Relaxed structures from a DFT study of one triplet O2 molecule in hydrogenated amorphous silicon, with 10% H (modelled as H12Si108)

They can include metastable forms, forms that only their symmetry keeps from distorting, and reference structures, such as a clean host or a free molecule. Many lattices were held, and may come from another functional. Learned potentials proposed many of the starting structures, and made any amorphous part.

A cell of the film with one added O2 (12 H, 2 O and 108 Si atoms, net moment 2 μB), relaxed in r2SCAN+rVV10:
122
Lattice="12.8895 0.1706 -0.2173 0.1676 13.565 -0.2378 -0.2162 -0.2357 13.3633" pbc="T T T"
H 11.99 3.516 -0.237
Si 12.385 2.083 -0.141
Si 4.003 8.963 0.123
Si 11.505 10.658 0.198
Si 4.782 13.23 0.181
Si 6.196 6.148 0.367
Si 8.457 5.288 0.553
H 11.022 7.07 0.551
Si 9.559 7.339 0.635
Si 0.879 11.086 0.691
H 11.265 13.479 1.04
Si 3.163 3.365 1.211
H 1.85 4.079 1.223
Si 7.219 9.919 1.192
Si 8.552 13.318 1.215
Si 6.551 12.128 1.324
Si 5.696 8.173 1.501
Si 7.124 1.817 1.726
Si 11.986 0.989 1.85
Si 4.785 4.957 1.803
Si 2.751 10.015 1.829
O 0.454 6.594 1.888
Si 3.168 13.387 1.896
O 0.115 7.781 1.997
Si 0.943 12.862 2.166
Si 8.186 3.781 2.335
Si 9.091 9.031 2.27
Si 10.879 10.54 2.519
H 10.892 6.53 2.925
Si 3.375 1.86 3.012
Si 9.665 12.583 3.163
H 12.766 4.639 3.258
Si 3.527 6.176 3.3
Si 3.877 11.653 3.266
Si 6.426 4.743 3.518
Si 2.59 8.264 3.451
Si 6.007 12.571 3.534
Si 5.602 1.424 3.596
Si 10.703 1.042 3.764
Si 4.952 8.105 3.76
Si 9.367 2.883 4.133
Si 10.519 6.735 4.355
Si 8.651 8.154 4.392
Si 12.413 10.373 4.389
Si 0.67 12.278 4.465
Si 6.703 6.863 4.634
Si 7.973 12.008 4.719
Si 0.418 4.605 4.864
Si 2.731 4.714 5.032
Si 2.726 2.308 5.228
Si 5.924 3.192 5.199
Si 1.099 8.413 5.261
Si 2.837 12.017 5.296
Si 10.098 4.694 5.374
Si 12.159 0.69 5.472
Si 12.517 6.824 5.528
Si 7.913 2.184 5.832
Si 8.629 10.041 5.852
Si 0.5 2.541 5.994
H 11.246 4.215 6.206
Si 10.942 10.695 6.198
Si 7.574 0.042 6.648
Si 3.37 0.481 6.682
Si 6.763 6.298 6.888
Si 3.328 10.412 6.927
Si 11.374 12.937 6.894
Si 2.765 8.109 7.046
Si 3.255 5.647 7.118
Si 5.305 4.49 7.152
Si 8.823 5.253 7.188
Si 5.455 -0.044 7.689
Si 12.094 7.301 7.829
Si 8.362 3.121 7.883
Si 12.121 9.648 7.916
Si 7.376 10.077 7.907
Si 5.275 11.256 8.053
Si 9.421 13.341 8.054
Si 1.291 10.693 8.206
Si 0.814 2.89 8.309
Si 1.922 0.843 8.647
Si 6.661 7.929 8.591
Si 0.353 12.779 8.563
Si 10.165 6.261 8.758
Si 6.3 3.338 8.953
Si 2.128 4.717 9.052
Si 9.769 1.881 9.212
Si 8.954 11.319 9.275
Si 2.573 7.988 9.446
Si 11.866 2.97 9.603
Si 5.51 1.206 9.682
Si 0.787 6.523 9.677
Si 8.271 6.937 9.937
Si 11.114 10.459 9.893
Si 4.855 7.62 10.093
Si 2.2 10.113 10.238
Si 4.343 11.009 10.217
Si 12.325 12.48 10.448
Si 7.207 4.868 10.489
Si 3.288 0.998 10.607
Si 10.891 4.941 10.588
H 12.54 2.192 10.696
Si 3.342 4.569 11.203
Si 6.963 0.514 11.434
Si 8.98 1.768 11.377
Si 12.288 6.748 11.373
Si 8.084 11.86 11.37
Si 5.32 5.774 11.452
Si 5.101 9.366 11.608
Si 3.416 12.595 11.572
Si 11.048 8.873 11.688
Si 8.96 4.088 11.845
Si 8.845 8.101 11.896
Si 1.317 11.541 11.905
Si 10.814 0.402 11.974
H 2.376 5.334 12.061
Si 7.288 9.808 12.252
Si 3.63 2.545 12.368
H 0.162 6.247 12.824
Si 9.847 12.32 12.895
H 2.841 7.654 13.032
H 0.734 1.549 13.12
Si 5.59 1.388 13.158

A cell of the film with one added O2 (12 H, 2 O and 108 Si atoms, net moment 2 μB), relaxed in r2SCAN+rVV10:
122
Lattice="12.8895 0.1706 -0.2173 0.1676 13.565 -0.2378 -0.2162 -0.2357 13.3633" pbc="T T T"
Si 12.537 1.929 -0.243
Si 3.986 8.97 0.117
Si 11.492 10.659 0.196
Si 4.769 13.238 0.181
Si 6.191 6.169 0.376
Si 8.459 5.314 0.571
H 11.025 7.187 0.618
Si 9.543 7.384 0.658
Si 0.865 11.09 0.682
H 11.262 13.518 1.019
O 12.146 5.14 1.138
Si 3.158 3.359 1.21
H 1.842 4.071 1.221
Si 7.19 9.936 1.194
Si 8.546 13.33 1.209
Si 6.541 12.146 1.323
O 11.24 4.394 1.514
Si 5.669 8.187 1.512
Si 7.11 1.824 1.723
Si 12.008 1.013 1.817
Si 4.78 4.955 1.799
Si 2.723 10.008 1.828
Si 3.159 13.381 1.902
Si 0.933 12.856 2.17
Si 8.148 3.796 2.337
Si 9.054 9.064 2.287
Si 10.866 10.55 2.519
Si 3.368 1.859 3.014
H 10.973 6.69 2.959
Si 9.671 12.607 3.154
H 12.85 4.721 3.33
Si 3.531 6.17 3.303
Si 3.87 11.64 3.266
Si 2.491 8.209 3.396
Si 6.4 4.75 3.532
Si 5.999 12.576 3.536
Si 5.595 1.427 3.601
Si 10.714 1.075 3.732
Si 4.894 8.157 3.765
Si 9.351 2.894 4.115
Si 10.515 6.783 4.375
Si 8.613 8.166 4.399
Si 12.403 10.381 4.392
Si 0.663 12.283 4.468
Si 6.648 6.88 4.629
Si 7.975 12.028 4.714
Si 0.446 4.649 4.944
Si 2.757 4.727 5.065
Si 2.727 2.319 5.23
Si 5.918 3.192 5.212
Si 10.091 4.714 5.334
Si 1.08 8.416 5.261
Si 2.833 12.022 5.294
Si 12.152 0.708 5.459
Si 12.497 6.848 5.588
Si 7.918 2.195 5.831
Si 8.612 10.058 5.851
Si 0.506 2.552 6.003
H 11.252 4.226 6.144
Si 10.929 10.7 6.197
Si 7.575 0.054 6.649
Si 3.369 0.486 6.68
Si 6.775 6.309 6.885
Si 3.324 10.416 6.921
Si 11.365 12.948 6.88
Si 2.767 8.112 7.039
Si 3.283 5.658 7.143
Si 5.326 4.497 7.172
Si 8.847 5.272 7.178
Si 5.455 -0.038 7.687
Si 8.377 3.139 7.877
Si 12.092 7.316 7.875
Si 12.112 9.656 7.916
Si 7.37 10.087 7.909
Si 5.27 11.262 8.052
Si 9.42 13.353 8.056
Si 1.286 10.694 8.198
Si 0.824 2.895 8.313
Si 0.349 12.781 8.546
Si 1.925 0.844 8.648
Si 6.669 7.933 8.595
Si 10.173 6.257 8.786
Si 6.322 3.342 8.965
Si 2.132 4.725 9.061
Si 9.773 1.895 9.212
Si 8.947 11.329 9.274
Si 2.579 7.994 9.441
Si 11.876 2.967 9.603
Si 5.518 1.21 9.683
Si 0.797 6.532 9.704
Si 11.1 10.453 9.885
Si 8.272 6.935 9.951
Si 4.86 7.624 10.094
Si 2.197 10.117 10.23
Si 4.337 11.017 10.215
Si 12.314 12.459 10.42
Si 7.218 4.868 10.51
Si 3.292 1.001 10.606
Si 10.915 4.936 10.619
H 12.558 2.151 10.661
Si 3.344 4.576 11.209
Si 6.968 0.522 11.438
Si 8.993 1.775 11.384
Si 12.3 6.764 11.404
Si 8.075 11.864 11.368
Si 5.324 5.78 11.459
Si 5.091 9.374 11.607
Si 3.406 12.598 11.572
Si 11.037 8.879 11.687
Si 10.81 0.37 11.942
Si 8.975 4.095 11.872
Si 8.835 8.113 11.906
Si 1.305 11.542 11.893
H 2.379 5.339 12.07
Si 7.274 9.819 12.256
Si 3.627 2.549 12.366
H 12.179 3.143 12.868
H 0.168 6.318 12.877
Si 9.839 12.316 12.891
H 0.849 1.138 13.046
H 2.834 7.657 13.018
Si 5.582 1.392 13.155

A cell of the film with one added O2 (12 H, 2 O and 108 Si atoms, net moment 2 μB), relaxed in r2SCAN+rVV10:
122
Lattice="13.5731 0.2809 -0.1255 0.2768 13.2642 -0.0296 -0.1275 -0.0315 12.9481" pbc="T T T"
Si 12.761 11.513 0.029
Si 0.348 1.562 0.1
Si 2.945 10.123 0.096
H 11.301 1.004 0.171
H 12.367 10.087 0.16
Si 1.529 3.507 0.346
Si 7.267 3.376 0.472
Si 10.764 2.316 0.63
H 12.479 7.922 0.595
H 11.876 3.295 0.742
Si 8.747 8.699 1.035
Si 6.842 7.277 1.134
Si 0.293 7.327 1.169
Si 9.035 12.71 1.193
Si 3.378 2.324 1.258
Si 7.628 10.774 1.345
Si 7.147 1.158 1.392
H 11.899 5.933 1.827
Si 0.865 5.161 1.866
Si 3.125 5.788 1.877
Si 7.449 5.123 1.972
Si 2.931 11.345 2.139
Si 12.786 12.325 2.227
Si 0.183 0.791 2.393
H 11.399 9.571 2.423
Si 2.595 0.474 2.505
Si 10.328 8.585 2.778
Si 10.405 1.937 2.864
Si 3.948 3.909 2.914
Si 10.534 12.859 2.941
Si 11.173 6.407 3.036
Si 1.12 8.518 3.009
Si 5.701 8.086 3.079
Si 3.366 7.639 3.234
Si 0.926 10.803 3.317
Si 6.534 10.257 3.4
Si 9.299 5.187 3.467
Si 6.541 0.772 3.623
Si 5.978 4.587 3.717
Si 12.563 2.451 3.768
Si 4.441 11.076 3.891
Si 0.269 4.178 4.007
Si 4.325 0.119 4.177
Si 9.109 3.037 4.436
Si 8.784 12.8 4.589
Si 6.822 2.768 4.806
Si 2.532 4.055 4.816
Si 6.352 6.625 4.812
Si 12.571 6.154 4.913
Si 0.588 7.517 5.02
Si 9.561 8.923 4.984
Si 8.643 6.688 5.123
Si 2.674 6.5 5.24
Si 7.94 10.648 5.261
Si 1.185 11.1 5.662
Si 9.619 1.226 5.88
Si 11.963 1.481 5.886
Si 3.454 10.395 5.919
Si 4.427 0.677 6.442
Si 11.356 9.018 6.563
Si 0.129 9.18 6.589
Si 3.014 2.606 6.661
Si 3.554 8.139 6.682
Si 0.352 13.05 6.777
Si 5.576 7.16 6.905
Si 6.18 2.179 7.047
Si 11.627 6.713 7.027
O 1.022 4.552 7.129
Si 9.413 5.959 7.18
O 1.478 5.741 7.288
Si 6.834 10.779 7.411
Si 4.604 11.76 7.472
Si 1.36 1.533 7.818
Si 8.39 1.84 7.77
Si 11.569 2.649 7.926
Si 4.502 3.431 8.257
Si 9.556 3.834 8.27
Si 6.57 8.649 8.376
Si 10.221 9.554 8.537
Si 4.791 5.739 8.612
Si 8.7 7.709 8.575
Si 0.894 8.454 8.786
Si 3.181 7.609 8.938
Si 8.618 11.306 8.862
Si 13.419 12.732 8.858
Si 13.537 3.172 9.03
Si 12.78 7.15 9.107
Si 8.93 0.294 9.424
Si 11.274 0.856 9.542
Si 3.311 11.574 9.464
Si 1.655 0.215 9.686
Si 1.104 10.608 9.737
Si 0.216 4.975 10.184
Si 4.962 8.582 10.237
Si 6.36 5.601 10.444
Si 11.331 8.63 10.397
Si 9.751 4.554 10.521
Si 3.942 2.96 10.566
Si 8.511 6.521 10.551
Si 7.587 1.443 11.017
Si 12.502 2.239 10.999
Si 8.314 10.463 11.039
H 12.323 9.519 11.061
Si 6.159 3.423 11.231
Si 11.953 4.513 11.293
H 1.176 8.226 11.27
Si 4.394 10.544 11.326
Si 2.269 4.522 11.375
H 9.465 11.216 11.636
Si 9.298 8.377 11.712
Si 1.798 0.216 11.977
Si 5.446 7.035 12.018
Si 1.147 11.297 12.008
Si 8.994 2.959 12.112
H 11.627 12.143 12.096
Si 3.913 1.216 12.171
Si 6.444 11.215 12.244
Si 6.051 0.271 12.401
Si 3.321 6.259 12.566
Si 1.807 8 12.617
H 11.879 5.072 12.675
H 9.525 12.738 12.79

A cell of the film with one added O2 (12 H, 2 O and 108 Si atoms, net moment 2 μB), relaxed in r2SCAN+rVV10:
122
Lattice="13.5731 0.2809 -0.1255 0.2768 13.2642 -0.0296 -0.1275 -0.0315 12.9481" pbc="T T T"
Si 12.75 11.527 0.019
Si 0.354 1.563 0.084
Si 2.948 10.13 0.079
H 12.341 10.104 0.139
H 11.331 1.046 0.185
Si 1.532 3.509 0.349
Si 7.296 3.377 0.476
Si 10.785 2.358 0.638
H 12.475 7.912 0.574
H 11.897 3.34 0.747
Si 8.754 8.699 1.036
Si 6.849 7.277 1.14
Si 0.288 7.325 1.159
Si 9.035 12.711 1.197
Si 3.374 2.332 1.276
Si 7.627 10.772 1.342
Si 7.169 1.171 1.424
H 11.901 5.923 1.833
Si 0.862 5.16 1.874
Si 3.121 5.789 1.886
Si 7.447 5.12 1.98
Si 2.932 11.341 2.124
Si 12.78 12.329 2.219
Si 0.182 0.79 2.379
H 11.411 9.563 2.427
Si 2.592 0.467 2.497
Si 10.334 8.583 2.779
Si 10.403 1.946 2.863
Si 3.936 3.919 2.944
Si 10.535 12.866 2.942
Si 11.169 6.4 3.037
Si 1.101 8.514 3.002
Si 5.7 8.08 3.082
Si 3.355 7.64 3.237
Si 0.919 10.8 3.293
Si 6.536 10.252 3.398
Si 9.297 5.181 3.474
Si 6.548 0.777 3.641
Si 5.978 4.584 3.726
Si 12.562 2.443 3.764
Si 4.438 11.067 3.876
Si 0.263 4.169 4.018
Si 4.321 0.113 4.162
Si 9.109 3.034 4.447
Si 8.785 12.797 4.593
Si 6.821 2.772 4.828
Si 6.356 6.624 4.82
Si 2.515 4.077 4.856
Si 12.573 6.151 4.912
Si 0.592 7.511 5.015
Si 9.563 8.922 4.983
Si 8.647 6.688 5.125
Si 2.683 6.516 5.225
Si 7.938 10.644 5.263
Si 1.179 11.085 5.637
Si 9.615 1.219 5.891
Si 11.959 1.465 5.876
Si 3.438 10.35 5.886
Si 4.418 0.67 6.42
Si 13.697 9.457 6.448
Si 11.357 9.018 6.561
Si 3.035 2.611 6.666
Si 3.558 8.103 6.692
Si 0.345 13.027 6.763
Si 5.594 7.166 6.915
Si 11.631 6.71 7.023
Si 6.174 2.171 7.06
Si 9.416 5.959 7.183
Si 6.827 10.789 7.412
Si 4.57 11.723 7.422
Si 1.363 1.518 7.773
Si 8.392 1.832 7.789
Si 11.574 2.625 7.923
Si 4.499 3.426 8.286
Si 9.567 3.832 8.269
Si 6.58 8.658 8.38
Si 10.231 9.563 8.538
Si 4.801 5.735 8.611
Si 8.71 7.717 8.575
Si 0.898 8.467 8.774
Si 13.384 12.708 8.841
Si 3.179 7.605 8.943
Si 8.619 11.311 8.863
Si -0.011 2.854 9.143
Si 12.794 7.147 9.089
Si 8.946 0.292 9.446
O 4.696 0.386 9.436
Si 3.323 11.589 9.445
Si 11.269 0.846 9.542
O 6.21 13.317 9.56
Si 1.588 0.209 9.665
Si 1.088 10.615 9.742
Si 0.281 4.964 10.109
Si 4.969 8.582 10.24
Si 6.368 5.601 10.45
Si 11.339 8.625 10.394
Si 9.768 4.569 10.514
Si 3.954 2.985 10.592
Si 8.518 6.528 10.55
Si 7.592 1.445 11.026
Si 12.511 2.24 10.98
Si 8.323 10.472 11.041
H 12.351 9.494 11.056
Si 6.173 3.426 11.242
Si 11.992 4.528 11.23
H 1.195 8.215 11.257
Si 4.4 10.556 11.311
Si 2.277 4.539 11.392
H 9.48 11.218 11.638
Si 9.304 8.384 11.712
Si 1.813 0.217 11.952
Si 5.457 7.038 12.024
Si 1.139 11.303 12.008
Si 9.021 2.973 12.107
H 11.63 12.172 12.082
Si 3.926 1.226 12.19
Si 6.45 11.234 12.241
Si 6.069 0.289 12.444
H 11.975 5.1 12.609
Si 3.332 6.267 12.582
Si 1.81 8.004 12.615
H 9.528 12.75 12.795

A cell of the film with one added O2 (12 H, 2 O and 108 Si atoms, net moment 2 μB), relaxed in r2SCAN+rVV10:
122
Lattice="13.0923 -0.1068 0.4186 -0.1023 13.1515 -0.1951 0.4196 -0.1973 13.6696" pbc="T T T"
H 3.481 3.294 0.34
Si 9.195 2.641 0.429
Si 2.079 5.989 0.365
H 6.925 0.464 0.45
Si 12.292 4.696 0.596
Si 4.518 8.493 0.639
Si 8.836 10.15 0.567
Si 4.952 10.793 0.653
Si 9.521 12.3 1.129
Si 5.886 5.051 1.346
Si 11.37 2.686 1.382
Si 3.58 4.361 1.378
Si 0.163 6.325 1.707
Si 3.108 11.761 1.715
Si 11.782 12.341 1.735
Si 6.843 10.59 1.843
Si 7.864 3.863 1.898
Si 9.303 5.775 2.04
Si 7.816 7.527 1.983
Si 12.928 10.196 1.95
Si 9.675 8.934 2.347
Si 11.893 8.191 2.611
Si 4.315 7.933 2.919
Si 8.078 12.166 2.918
Si 1.467 10.792 3.127
Si 3.317 0.645 3.154
Si 6.109 6.504 3.175
Si 2.82 3.037 3.308
Si 11.686 2.561 3.718
Si 5.847 9.503 3.719
Si 0.775 5.996 3.979
Si 1.216 12.976 3.975
Si 12.137 0.234 4.057
Si 7.793 2.943 4.086
Si 9.273 10.53 4.081
Si 0.603 3.628 4.223
Si 10.022 5.995 4.356
Si 7.364 0.668 4.505
Si 2.744 7.351 4.561
Si 5.046 0.145 4.818
Si 11.978 7.286 4.796
Si 9.919 3.712 4.873
Si 1.595 9.346 4.992
Si 7.716 9.176 5.175
Si 4.917 11.026 5.272
Si 10.638 12.05 5.26
Si 3.83 3.327 5.417
Si 6.194 3.824 5.547
Si 6.359 6.115 5.463
Si 8.506 7.099 5.881
Si 1.982 12.807 6.158
Si 8.787 0.054 6.295
Si 4.306 6.858 6.413
Si 2.877 10.673 6.379
Si 3.888 1.219 6.53
Si 12.66 8.756 6.521
Si 6.422 10.173 6.835
Si 12.92 3.352 6.943
Si 11.629 10.875 7.046
Si 10.554 3.535 7.104
Si 3.132 4.89 7.054
Si 8.97 1.913 7.707
Si 6.951 3.23 7.687
Si 7.91 11.684 7.699
Si 0.883 5.228 7.772
Si 13.218 12.455 7.895
Si 5.443 8.346 7.995
Si 9.22 7.902 8.119
Si 9.664 10.261 8.266
Si 13.062 1.569 8.447
Si 5.164 1.906 8.388
Si 13.014 7.26 8.393
Si 2.461 10.174 8.686
H 4.535 6.215 8.813
Si 3.619 3.547 8.926
H 7.492 12.52 8.854
Si 10.288 4.706 9.147
Si 7.24 7.251 9.241
H 5.312 12.049 9.355
H 5.48 0.926 9.456
Si 1.649 2.438 9.476
Si 6.807 4.926 9.476
Si 10.916 6.911 9.473
Si 1.061 11.874 9.477
Si 1.346 8.271 9.61
Si 4.302 9.287 9.76
Si 9.199 1.581 9.989
Si 0.751 4.5 10.146
Si 4.501 5.406 10.09
Si 11.539 1.557 10.214
H 7.097 10.808 10.448
Si 5.626 11.048 10.409
H 3.688 0.32 10.487
Si 10.008 10.765 10.521
Si 8.579 3.866 10.552
Si 2.23 0.564 10.696
Si 11.626 3.755 10.829
Si 3.323 7.428 10.815
Si 12.289 11.05 11.103
Si 9.4 -0.223 11.505
Si 7.332 7.885 11.6
H 6.27 8.932 11.764
Si 13.058 8.959 11.84
O 5.224 2.631 11.865
Si 11.121 7.542 11.9
Si 11.724 0.038 12.046
Si 9.34 9.06 12.055
O 6.351 2.611 12.368
Si 9.916 4.063 12.442
Si 1.478 4.464 12.4
Si 4.834 11.795 12.436
H 2.115 3.115 12.475
H 5.25 0.077 12.902
Si 1.931 0.547 12.983
Si 3.043 7.828 13.101
Si 1.409 9.534 13.227
Si 2.614 11.56 13.189
Si 8.761 0.333 13.638
Si 10.881 5.806 13.603
H 2.929 1.375 13.721
Si 6.807 6.901 13.768
Si 12.815 0.648 14.024

A cell of the film with one added O2 (12 H, 2 O and 108 Si atoms, net moment 2 μB), relaxed in r2SCAN+rVV10:
122
Lattice="13.0923 -0.1068 0.4186 -0.1023 13.1515 -0.1951 0.4196 -0.1973 13.6696" pbc="T T T"
Si 6.385 7.12 0.102
H 3.415 3.374 0.319
H 7.009 0.223 0.378
Si 9.165 2.622 0.431
Si 2.052 6.025 0.371
O 5.413 2.019 0.62
Si 12.282 4.689 0.598
Si 4.519 8.518 0.641
Si 8.838 10.146 0.565
Si 4.953 10.823 0.654
Si 9.561 12.281 1.132
Si 5.874 5.075 1.342
Si 11.351 2.678 1.377
Si 3.553 4.409 1.383
O 5.44 1.497 1.75
Si 0.135 6.331 1.708
Si 3.103 11.774 1.723
Si 11.809 12.337 1.736
Si 6.847 10.606 1.837
Si 7.857 3.882 1.894
Si 9.303 5.779 2.037
Si 7.816 7.532 1.987
Si 12.937 10.192 1.954
Si 9.667 8.939 2.354
Si 11.881 8.197 2.616
Si 4.314 7.952 2.919
Si 8.089 12.18 2.906
Si 1.467 10.796 3.135
Si 3.299 0.65 3.172
Si 6.105 6.518 3.175
Si 2.805 3.049 3.312
Si 11.679 2.562 3.712
Si 5.848 9.519 3.716
Si 0.766 6.003 3.976
Si 1.195 12.973 3.989
Si 12.127 0.236 4.058
Si 7.784 2.949 4.079
Si 9.267 10.539 4.08
Si 0.593 3.636 4.219
Si 10.02 5.998 4.352
Si 7.359 0.672 4.497
Si 2.742 7.352 4.556
Si 5.041 0.146 4.827
Si 11.972 7.292 4.799
Si 9.912 3.715 4.869
Si 1.595 9.346 4.994
Si 7.713 9.181 5.173
Si 4.919 11.03 5.277
Si 10.632 12.053 5.261
Si 3.826 3.326 5.42
Si 6.189 3.826 5.547
Si 6.355 6.116 5.459
Si 8.502 7.102 5.875
Si 1.987 12.806 6.165
Si 8.78 0.054 6.29
Si 4.302 6.856 6.409
Si 2.88 10.669 6.379
Si 3.889 1.22 6.54
Si 12.66 8.76 6.524
Si 6.421 10.17 6.839
Si 12.918 3.358 6.937
Si 11.63 10.879 7.043
Si 10.552 3.537 7.099
Si 3.131 4.89 7.059
Si 8.97 1.914 7.697
Si 6.951 3.231 7.686
Si 7.909 11.683 7.698
Si 0.88 5.23 7.771
Si 13.217 12.456 7.898
Si 5.444 8.337 7.99
Si 9.217 7.9 8.114
Si 9.665 10.258 8.257
Si 13.076 1.576 8.434
Si 5.166 1.911 8.397
Si 13.012 7.262 8.394
Si 2.468 10.169 8.684
H 4.532 6.213 8.818
Si 3.62 3.549 8.933
H 7.494 12.521 8.854
Si 10.282 4.702 9.148
Si 7.24 7.247 9.242
H 5.309 12.039 9.346
H 5.484 0.944 9.477
Si 1.649 2.444 9.478
Si 6.804 4.921 9.482
Si 10.913 6.908 9.47
Si 1.072 11.871 9.476
Si 1.348 8.269 9.609
Si 4.306 9.275 9.754
Si 9.215 1.576 9.975
Si 0.748 4.505 10.147
Si 4.5 5.408 10.097
Si 11.556 1.566 10.199
H 7.1 10.807 10.441
Si 5.627 11.034 10.397
H 3.688 0.322 10.479
Si 10.027 10.75 10.509
Si 8.576 3.854 10.551
Si 2.231 0.568 10.694
Si 11.624 3.757 10.829
Si 3.322 7.427 10.818
Si 12.302 11.04 11.095
Si 9.446 -0.236 11.471
Si 7.332 7.892 11.6
H 6.276 8.944 11.762
Si 13.061 8.952 11.841
Si 11.121 7.536 11.897
Si 11.76 0.042 12.02
Si 9.345 9.058 12.052
Si 9.91 4.045 12.444
Si 1.47 4.484 12.403
Si 4.829 11.792 12.416
H 2.128 3.143 12.471
H 5.238 0.086 12.814
Si 1.941 0.562 12.984
Si 3.046 7.85 13.101
Si 1.409 9.546 13.225
Si 2.613 11.571 13.19
Si 8.822 0.277 13.605
Si 10.873 5.799 13.598
H 2.945 1.388 13.717
Si 12.821 0.65 14.019

A cell of the film with one added O2 (12 H, 2 O and 108 Si atoms, net moment 2 μB), relaxed in r2SCAN+rVV10:
122
Lattice="13.5812 -0.2064 0.2481 -0.2071 13.0532 -0.1402 0.2477 -0.1381 13.3765" pbc="T T T"
O 8.029 5.729 0.123
Si 1.183 11.132 0.079
Si 12.268 0.325 0.347
Si 8.396 11.314 0.628
Si 2.16 7.14 0.678
Si 4.77 9.827 0.866
H 5.763 4.228 1.002
H 10.477 5.148 1.031
H 2.167 3.411 1.082
Si 3.269 11.655 1.119
Si 4.061 0.874 1.253
Si 10.453 12.124 1.413
Si 8.182 2.104 1.843
Si 0.076 1.052 1.901
Si 2.158 2.171 1.921
Si 7.667 8.282 2.02
Si 11.748 8.542 2.048
Si 3.863 8.009 2.089
Si 6.731 10.517 2.06
Si 0.221 11.805 2.129
Si 0.348 7.567 2.297
Si 5.973 4.678 2.411
Si 10.125 5.244 2.482
Si 5.986 1.278 2.628
Si 11.717 10.764 2.836
Si 9.883 0.794 2.87
Si 5.811 6.935 2.855
Si 9.809 7.532 2.931
Si 8.173 4.118 3.074
Si 2.17 11.139 3.138
Si 11.972 1.818 3.521
Si 2.122 8.797 3.46
Si 6.265 12.283 3.552
Si 11.822 4.165 3.778
Si 4.981 3.116 3.854
Si 0.067 5.851 3.885
Si 2.667 2.998 4.054
Si 8.407 12.638 4.328
Si 2.32 5.317 4.441
Si 9.564 8.294 5.109
Si 11.495 11.508 5.053
Si 2.731 12.184 5.107
Si 5.893 6.488 5.197
Si 9.29 10.657 5.338
Si 8.572 4.481 5.454
Si 5.033 11.863 5.483
Si 12.079 0.765 5.612
Si 2.343 1.355 5.724
Si 10.739 3.919 5.849
Si 2.509 8.613 5.786
Si 5.423 4.198 5.922
Si 8.05 6.683 6.079
Si 12.913 6.669 6.135
Si 8.341 0.928 6.345
Si 11.519 8.447 6.44
Si 4.659 7.937 6.529
Si 12.858 10.421 6.532
Si 1.672 10.696 6.534
Si 5.71 9.953 6.64
Si 0.265 1.584 6.776
Si 10.417 1.846 6.82
Si 7.261 3.014 6.752
Si 2.026 5.25 6.8
Si 1.164 7.394 7.193
Si 7.934 10.287 7.248
Si 12.021 4.976 7.416
Si 0.334 3.844 7.549
Si 3.488 1.252 7.747
Si 5.013 12.8 7.652
Si 4.086 4.836 7.783
Si 8.141 12.444 7.975
Si 7.565 6.589 8.415
Si 12.184 11.494 8.506
Si 5.149 6.765 8.621
Si 4.671 10.678 8.634
Si 10.822 8.198 8.661
Si 2.335 10.772 8.8
Si 8.534 8.675 8.893
Si 7.166 2.633 9.087
Si 4.094 2.968 9.143
Si 10.143 12.526 9.072
Si 13.634 0.344 9.161
Si 10.471 1.862 9.209
Si 0.975 8.79 9.163
Si 11.178 6.002 9.339
Si 2.267 0.147 9.45
Si 6.749 0.404 9.377
H 5.726 3.227 9.559
Si 12.372 9.524 9.739
Si 0.275 3.994 9.885
Si 9.024 5.437 10.017
Si 12.435 1.979 10.429
Si 8.869 3.117 10.574
H 0.366 12.453 10.743
Si 5.726 10.483 10.76
Si 3.191 1.805 10.994
Si 12.825 5.715 10.998
Si 4.703 6.899 11.027
Si 8.012 9.632 10.953
Si 9.65 11.392 11.034
Si 1.072 7.434 11.056
H 8.849 6.321 11.206
Si 6.152 12.705 11.396
H 5.949 6.225 11.513
Si 1.877 3.675 11.553
Si 11.659 10.28 11.794
Si 2.723 5.896 11.888
Si 4.406 9.043 12.049
H 12.25 5.267 12.299
Si 13.427 11.718 12.282
Si 8.307 12.782 12.336
Si 4.936 1.274 12.456
H 5.772 2.52 12.481
H 11.359 7.259 12.521
Si 11.555 1.98 12.648
H 0.951 3.465 12.71
Si 2.043 8.88 12.678
Si 9.179 1.969 12.799
O 7.587 4.838 12.8
Si 11.063 8.538 13.225
Si 8.713 8.93 13.183
H 12.05 3.238 13.282
